Relaxed structures: Fm-3m Cu(111) on I4/mmm MoSi2(110)

3 cells of Cu(111) on 1 of MoSi2(110), with [11-2] along [1-11]; the film is strained by +3.5% and +3.2% in the plane and −2.2% along its normal. The learned potential PET-MAD placed the film on the substrate, for up to three pairs of terminations. DFT then relaxed up to 6 Å on each side of the interface, with the rest of the substrate held and the rest of the film rigid, and the same atoms of each slab alone.

The interface (Cu18Mo6Si12), relaxed in r2SCAN+rVV10:
36
Lattice="4.5156 0 0 -2.251 3.9146 0 0 0 38.4" pbc="T T F"
Si 3.409 0.65 7.566
Si -1.139 3.278 7.569
Mo 1.136 1.962 7.651
Mo 0.001 0.001 9.837
Si 2.251 1.311 9.795
Si 0.015 2.605 9.796
Si 3.398 0.646 12.062
Mo 1.132 1.957 12.062
Si -1.134 3.268 12.062
Mo 0.001 0.001 14.306
Si 2.251 1.312 14.325
Si 0.016 2.605 14.325
Si 3.401 0.651 16.582
Mo 1.137 1.962 16.555
Si -1.128 3.271 16.582
Mo 2.261 3.904 18.738
Si 2.259 1.314 18.868
Si 0.017 2.61 18.867
Cu 1.571 0.033 20.918
Cu -0.744 1.372 20.92
Cu 1.501 2.583 20.926
Cu 3.027 0.015 22.915
Cu 0.769 1.316 22.931
Cu -1.484 2.625 22.915
Cu 0.013 0.007 24.925
Cu 2.278 1.313 24.92
Cu 0.016 2.621 24.92
Cu -0.744 1.3 26.919
Cu 1.516 2.605 26.919
Cu -0.739 3.91 26.919
Cu 0.76 1.297 28.911
Cu -1.495 2.602 28.911
Cu 0.765 3.907 28.911
Cu 2.267 1.3 30.888
Cu 0.012 2.604 30.888
Cu -2.244 3.909 30.888

The strained slab of Fm-3m Cu(111) alone (Cu18), relaxed in r2SCAN+rVV10:
18
Lattice="4.5156 0 0 -2.251 3.9146 0 0 0 23.04" pbc="T T F"
Cu 1.522 0.011 6.557
Cu -0.733 1.316 6.557
Cu 1.527 2.621 6.557
Cu 3.028 0.012 8.534
Cu 0.773 1.317 8.534
Cu -1.483 2.622 8.534
Cu 0.02 0.014 10.524
Cu 2.28 1.319 10.524
Cu 0.024 2.624 10.524
Cu 1.527 0.016 12.514
Cu -0.728 1.321 12.514
Cu 1.532 2.626 12.514
Cu 3.032 0.014 14.506
Cu 0.776 1.319 14.506
Cu -1.479 2.623 14.506
Cu 0.023 0.016 16.483
Cu 2.283 1.321 16.483
Cu 0.027 2.626 16.483
